Relaxed surfaces of Mg2AgCuSb2 (I-4c2)

Miller indices refer to the conventional cell with roughly a = 8.9 Å, c = 12.4 Å. A slab's termination, or an adsorbate's site, needn't be the most stable one. Unless it was free, the lattice is the bulk crystal's, which may come from another functional.

A (001) slab (8 Ag, 8 Cu, 16 Mg and 16 Sb atoms), relaxed in r2SCAN+rVV10:
48
Lattice="8.9783 0 0 0 8.9783 0 0 0 26.7245" pbc="T T F"
Ag 0 0 7.612
Sb 2.41 0.426 8.625
Sb 6.758 4.069 8.57
Sb 2.221 4.909 8.57
Sb 6.568 8.552 8.625
Mg 4.842 1.954 8.796
Mg 4.137 7.024 8.796
Mg 0.331 2.745 8.925
Mg 8.647 6.233 8.925
Cu 7.075 1.892 10.3
Cu 2.596 2.562 10.317
Ag 4.489 4.489 10.303
Cu 6.383 6.417 10.317
Cu 1.903 7.086 10.3
Ag 0 0 10.456
Mg 7 4.18 11.784
Mg 1.978 4.798 11.784
Mg 2.496 0.293 11.906
Sb 4.775 2.064 11.87
Sb 0.291 2.407 11.937
Sb 8.688 6.571 11.937
Sb 4.204 6.915 11.87
Mg 6.482 8.685 11.906
Ag 4.489 4.489 13.288
Ag 0 0 13.437
Mg 4.196 1.993 14.819
Sb 2.082 4.199 14.787
Sb 6.896 4.78 14.787
Mg 4.783 6.985 14.819
Sb 6.553 0.285 14.855
Mg 8.669 2.511 14.941
Mg 0.309 6.467 14.941
Sb 2.425 8.693 14.855
Ag 4.489 4.489 16.269
Ag 0 0 16.421
Cu 1.927 1.894 16.407
Cu 6.381 2.586 16.425
Cu 2.597 6.393 16.425
Cu 7.051 7.085 16.407
Mg 1.744 4.158 17.8
Mg 7.235 4.82 17.8
Mg 6.444 0.353 17.928
Mg 2.535 8.626 17.928
Sb 4.063 2.079 18.099
Sb 4.915 6.899 18.099
Sb 8.558 2.269 18.154
Sb 0.42 6.71 18.154
Ag 4.489 4.489 19.113

A (001) slab (8 Ag, 8 Cu, 16 Mg and 16 Sb atoms), relaxed in r2SCAN+rVV10 with the first 24 atoms held:
48
Lattice="8.9783 0 0 0 8.9783 0 0 0 25.2925" pbc="T T F"
Ag 0 0 10.281
Cu 1.989 1.989 10.281
Cu 6.478 2.5 10.281
Ag 4.489 4.489 10.281
Cu 2.5 6.478 10.281
Cu 6.989 6.989 10.281
Sb 4.263 2.087 11.843
Sb 8.752 2.402 11.843
Sb 0.226 6.576 11.843
Sb 4.715 6.892 11.843
Mg 6.493 0.233 11.93
Mg 2.004 4.256 11.93
Mg 6.974 4.722 11.93
Mg 2.485 8.745 11.93
Ag 0 0 13.362
Ag 4.489 4.489 13.362
Mg 4.722 2.004 14.794
Mg 0.233 2.485 14.794
Mg 8.745 6.493 14.794
Mg 4.256 6.974 14.794
Sb 2.402 0.226 14.881
Sb 6.892 4.263 14.881
Sb 2.087 4.715 14.881
Sb 6.576 8.752 14.881
Ag 0 0 7.412
Ag 4.489 4.489 7.412
Sb 6.579 0.385 8.516
Sb 2.09 4.104 8.516
Sb 6.888 4.875 8.516
Sb 2.399 8.593 8.516
Mg 4.17 1.908 8.799
Mg 8.659 2.581 8.799
Mg 0.319 6.397 8.799
Mg 4.808 7.071 8.799
Ag 0 0 16.423
Cu 7.058 1.915 16.449
Cu 2.569 2.574 16.449
Ag 4.489 4.489 16.423
Cu 6.409 6.404 16.449
Cu 1.92 7.063 16.449
Mg 2.718 0.334 17.929
Mg 7.208 4.155 17.929
Mg 1.771 4.824 17.929
Mg 6.26 8.644 17.929
Sb 0.452 2.242 18.13
Sb 4.941 2.247 18.13
Sb 4.038 6.731 18.13
Sb 8.527 6.736 18.13

A (110) slab (8 Ag, 8 Cu, 16 Mg and 16 Sb atoms), relaxed in r2SCAN+rVV10:
48
Lattice="8.8475 0 0 -0.2636 8.8436 0 0 0 26.3746" pbc="T T F"
Cu 6.438 6.633 7.729
Sb 2.024 0.049 8.092
Sb 2.268 4.372 8.092
Sb 6.256 0.173 8.296
Mg 8.742 2.058 8.258
Mg 4.397 2.364 8.258
Sb 6.884 4.249 8.296
Mg 0.307 6.375 8.604
Mg 3.722 6.89 8.604
Ag 2.146 2.211 10.043
Ag 4.502 4.569 9.984
Ag 8.374 8.697 9.984
Cu 4.126 0.294 10.075
Cu 0.166 4.128 10.075
Ag 6.438 6.633 10.309
Mg 6.392 0.291 11.661
Mg 6.748 4.131 11.661
Sb -0.004 6.4 11.703
Sb 4.033 6.866 11.703
Sb 8.745 2.078 11.805
Sb 4.394 2.344 11.805
Mg 2.254 4.555 11.772
Mg 1.775 8.711 11.772
Cu 6.438 6.633 13.049
Cu 2.146 2.211 13.326
Sb 6.767 0.04 14.57
Sb 6.372 4.382 14.57
Mg 4.099 6.455 14.603
Mg -0.07 6.81 14.603
Mg 4.656 1.976 14.714
Mg 8.483 2.446 14.714
Sb 1.841 4.608 14.671
Sb 2.187 8.657 14.671
Ag 2.146 2.211 16.065
Cu 8.413 4.71 16.3
Ag 6.438 6.633 16.332
Cu 4.463 8.555 16.3
Ag 0.141 0.214 16.391
Ag 4.151 4.208 16.391
Mg 1.808 4.918 17.771
Mg 2.221 8.347 17.771
Mg 6.788 0.044 18.116
Sb 4.542 1.836 18.079
Sb 8.597 2.586 18.079
Mg 6.352 4.378 18.116
Sb 4.281 6.447 18.283
Sb 8.595 6.819 18.283
Cu 2.146 2.211 18.646

A (100) slab (12 Ag, 12 Cu, 24 Mg and 24 Sb atoms), relaxed in r2SCAN+rVV10 with the first 24 atoms held:
72
Lattice="8.9783 0 0 0 12.3245 0 0 0 26.1113" pbc="T T F"
Mg 2.004 1.432 11.689
Sb 2.087 4.643 11.696
Mg 6.974 7.594 11.689
Sb 6.892 10.806 11.696
Ag 4.489 0 11.922
Ag 4.489 3.081 11.922
Ag 4.489 6.162 11.922
Ag 4.489 9.243 11.922
Sb 6.892 4.643 12.148
Sb 2.087 10.806 12.148
Mg 6.974 1.432 12.155
Mg 2.004 7.594 12.155
Cu 2.5 3.081 13.911
Mg 0.233 4.73 13.926
Cu 6.478 9.243 13.911
Mg 8.745 10.892 13.926
Sb 0.226 1.519 14.009
Sb 8.752 7.681 14.009
Sb 4.715 1.519 14.325
Sb 4.263 7.681 14.325
Cu 6.989 3.081 14.422
Mg 4.722 4.73 14.407
Cu 1.989 9.243 14.422
Mg 4.256 10.892 14.407
Sb 2.515 4.462 7.06
Sb 6.463 10.624 7.06
Ag 0.159 3.063 7.498
Sb 6.681 4.449 7.515
Ag 0.158 5.946 7.462
Ag 8.82 9.225 7.498
Sb 2.297 10.611 7.515
Ag 8.82 12.108 7.462
Mg 2.272 1.265 7.552
Mg 6.707 7.427 7.552
Mg 6.605 1.391 7.685
Mg 2.373 7.553 7.685
Mg 4.362 4.752 9.246
Mg 4.616 10.914 9.246
Sb 4.351 1.533 9.481
Cu 2.09 3.17 9.502
Sb 4.627 7.696 9.481
Cu 6.888 9.332 9.502
Sb 8.79 1.474 9.803
Sb 0.188 7.637 9.803
Mg 8.739 4.691 9.906
Mg 0.24 10.854 9.906
Cu 6.548 3.098 9.97
Cu 2.43 9.261 9.97
Mg 2.641 1.373 16.278
Sb 2.344 4.58 16.307
Mg 6.337 7.535 16.278
Sb 6.634 10.742 16.307
Ag 8.962 0.075 16.43
Ag 8.88 2.885 16.428
Ag 0.017 6.237 16.43
Ag 0.098 9.047 16.428
Sb 6.654 4.673 16.609
Sb 2.324 10.835 16.609
Mg 6.351 1.272 16.66
Mg 2.628 7.434 16.66
Cu 2.034 2.857 18.305
Cu 6.944 9.02 18.305
Mg 4.38 4.69 18.428
Mg 4.599 10.852 18.428
Cu 6.595 2.921 18.574
Cu 2.383 9.084 18.574
Mg 8.878 4.667 18.733
Mg 0.101 10.829 18.733
Sb 4.322 1.568 18.751
Sb 4.656 7.731 18.751
Sb 8.825 1.653 19.089
Sb 0.154 7.815 19.089

A (114) slab (16 Ag, 16 Cu, 32 Mg and 32 Sb atoms), relaxed in r2SCAN+rVV10:
96
Lattice="12.6973 0 0 6.3487 14.1136 0 0 0 25.1722" pbc="T T F"
Sb 8.084 8.809 7.53
Sb 14.067 9.056 7.539
Sb 11.221 1.783 7.825
Sb 4.844 2.074 7.775
Cu 6.327 7.072 7.831
Mg 1.791 1.674 7.979
Mg 8.083 1.938 7.955
Mg 11.057 8.816 8.088
Mg 4.141 8.902 8.052
Ag 12.899 3.947 8.425
Ag 6.381 10.843 8.365
Ag 6.406 4.336 8.458
Ag 12.668 11.186 8.56
Cu 9.824 3.834 8.737
Cu 3.096 3.896 8.676
Sb 11.108 6.066 8.672
Mg 14.09 6.577 8.839
Sb 8.099 13.063 8.758
Sb 14.307 13.363 8.785
Sb 4.336 6.17 9.027
Mg 17.245 13.228 9.032
Mg 10.98 13.522 8.958
Mg 8.375 6.388 9.283
Cu 12.762 0.842 10.004
Cu 6.371 1.229 9.963
Mg 8.271 10 10.193
Mg 14.356 9.922 10.356
Sb 17.254 10.445 10.445
Sb 8.045 3.301 10.603
Sb 1.614 3.006 10.698
Mg 4.609 3.128 10.721
Sb 11.069 10.263 10.704
Mg 11.101 2.906 10.822
Ag 12.652 5.335 10.997
Ag 6.632 12.333 11.063
Ag 12.847 12.589 11.112
Ag 6.289 5.507 11.16
Cu 9.506 12.38 11.184
Cu 15.613 12.386 11.15
Mg 10.861 7.416 11.516
Mg 4.591 7.701 11.607
Sb 14.376 7.443 11.77
Sb 4.654 0.469 11.898
Mg 8.115 0.629 11.871
Sb 7.931 7.693 11.876
Sb 10.991 0.268 11.951
Mg 1.783 0.416 12.043
Cu 6.332 9.854 12.446
Cu 12.68 9.311 12.726
Mg 14.481 4.635 13.129
Sb 10.991 4.783 13.221
Mg 8.115 4.421 13.301
Sb 4.654 4.582 13.274
Sb 14.28 11.471 13.297
Sb 8.027 11.721 13.402
Mg 10.939 11.463 13.565
Mg 17.209 11.749 13.656
Cu 3.157 6.784 13.988
Cu 9.264 6.778 14.022
Ag 12.637 13.658 14.012
Ag 6.498 6.575 14.06
Ag 12.981 6.831 14.109
Ag 6.303 13.829 14.175
Mg 11.101 2.145 14.35
Mg 4.609 1.923 14.451
Sb 1.614 2.044 14.475
Sb 4.721 8.902 14.468
Sb 8.045 1.75 14.569
Sb 10.905 8.72 14.727
Mg 8.007 9.242 14.816
Mg 14.62 9.165 14.98
Cu 6.371 3.821 15.21
Cu 12.762 4.209 15.168
Mg 14.723 12.777 15.889
Mg 10.897 5.936 16.14
Sb 10.685 12.994 16.145
Mg 4.631 5.642 16.214
Mg 7.741 12.588 16.333
Cu 9.824 1.216 16.436
Sb 7.958 5.802 16.387
Sb 14.448 6.101 16.414
Cu 3.096 1.154 16.496
Sb 17.457 13.099 16.5
Ag 6.319 7.978 16.612
Ag 6.406 0.715 16.714
Ag 12.899 1.104 16.747
Ag 12.729 8.321 16.807
Mg 4.708 10.348 17.084
Mg 10.49 10.262 17.12
Mg 8.083 3.112 17.217
Mg 1.791 3.377 17.193
Sb 11.221 3.268 17.348
Cu 12.675 12.092 17.342
Sb 4.844 2.977 17.397
Sb 7.719 10.109 17.633
Sb 14.432 10.355 17.642
